Relaxed crystal structures

B2SbAs (I-42d), relaxed in HSE06:
{"group": "I-42d", "cell": {"a": 5.006, "c": 9.955}, "sites": [["Sb", "4a", 0, 0, 0], ["As", "4b", 0, 0, 0.5], ["B", "8d", 0.2793, 0.25, 0.125]]}
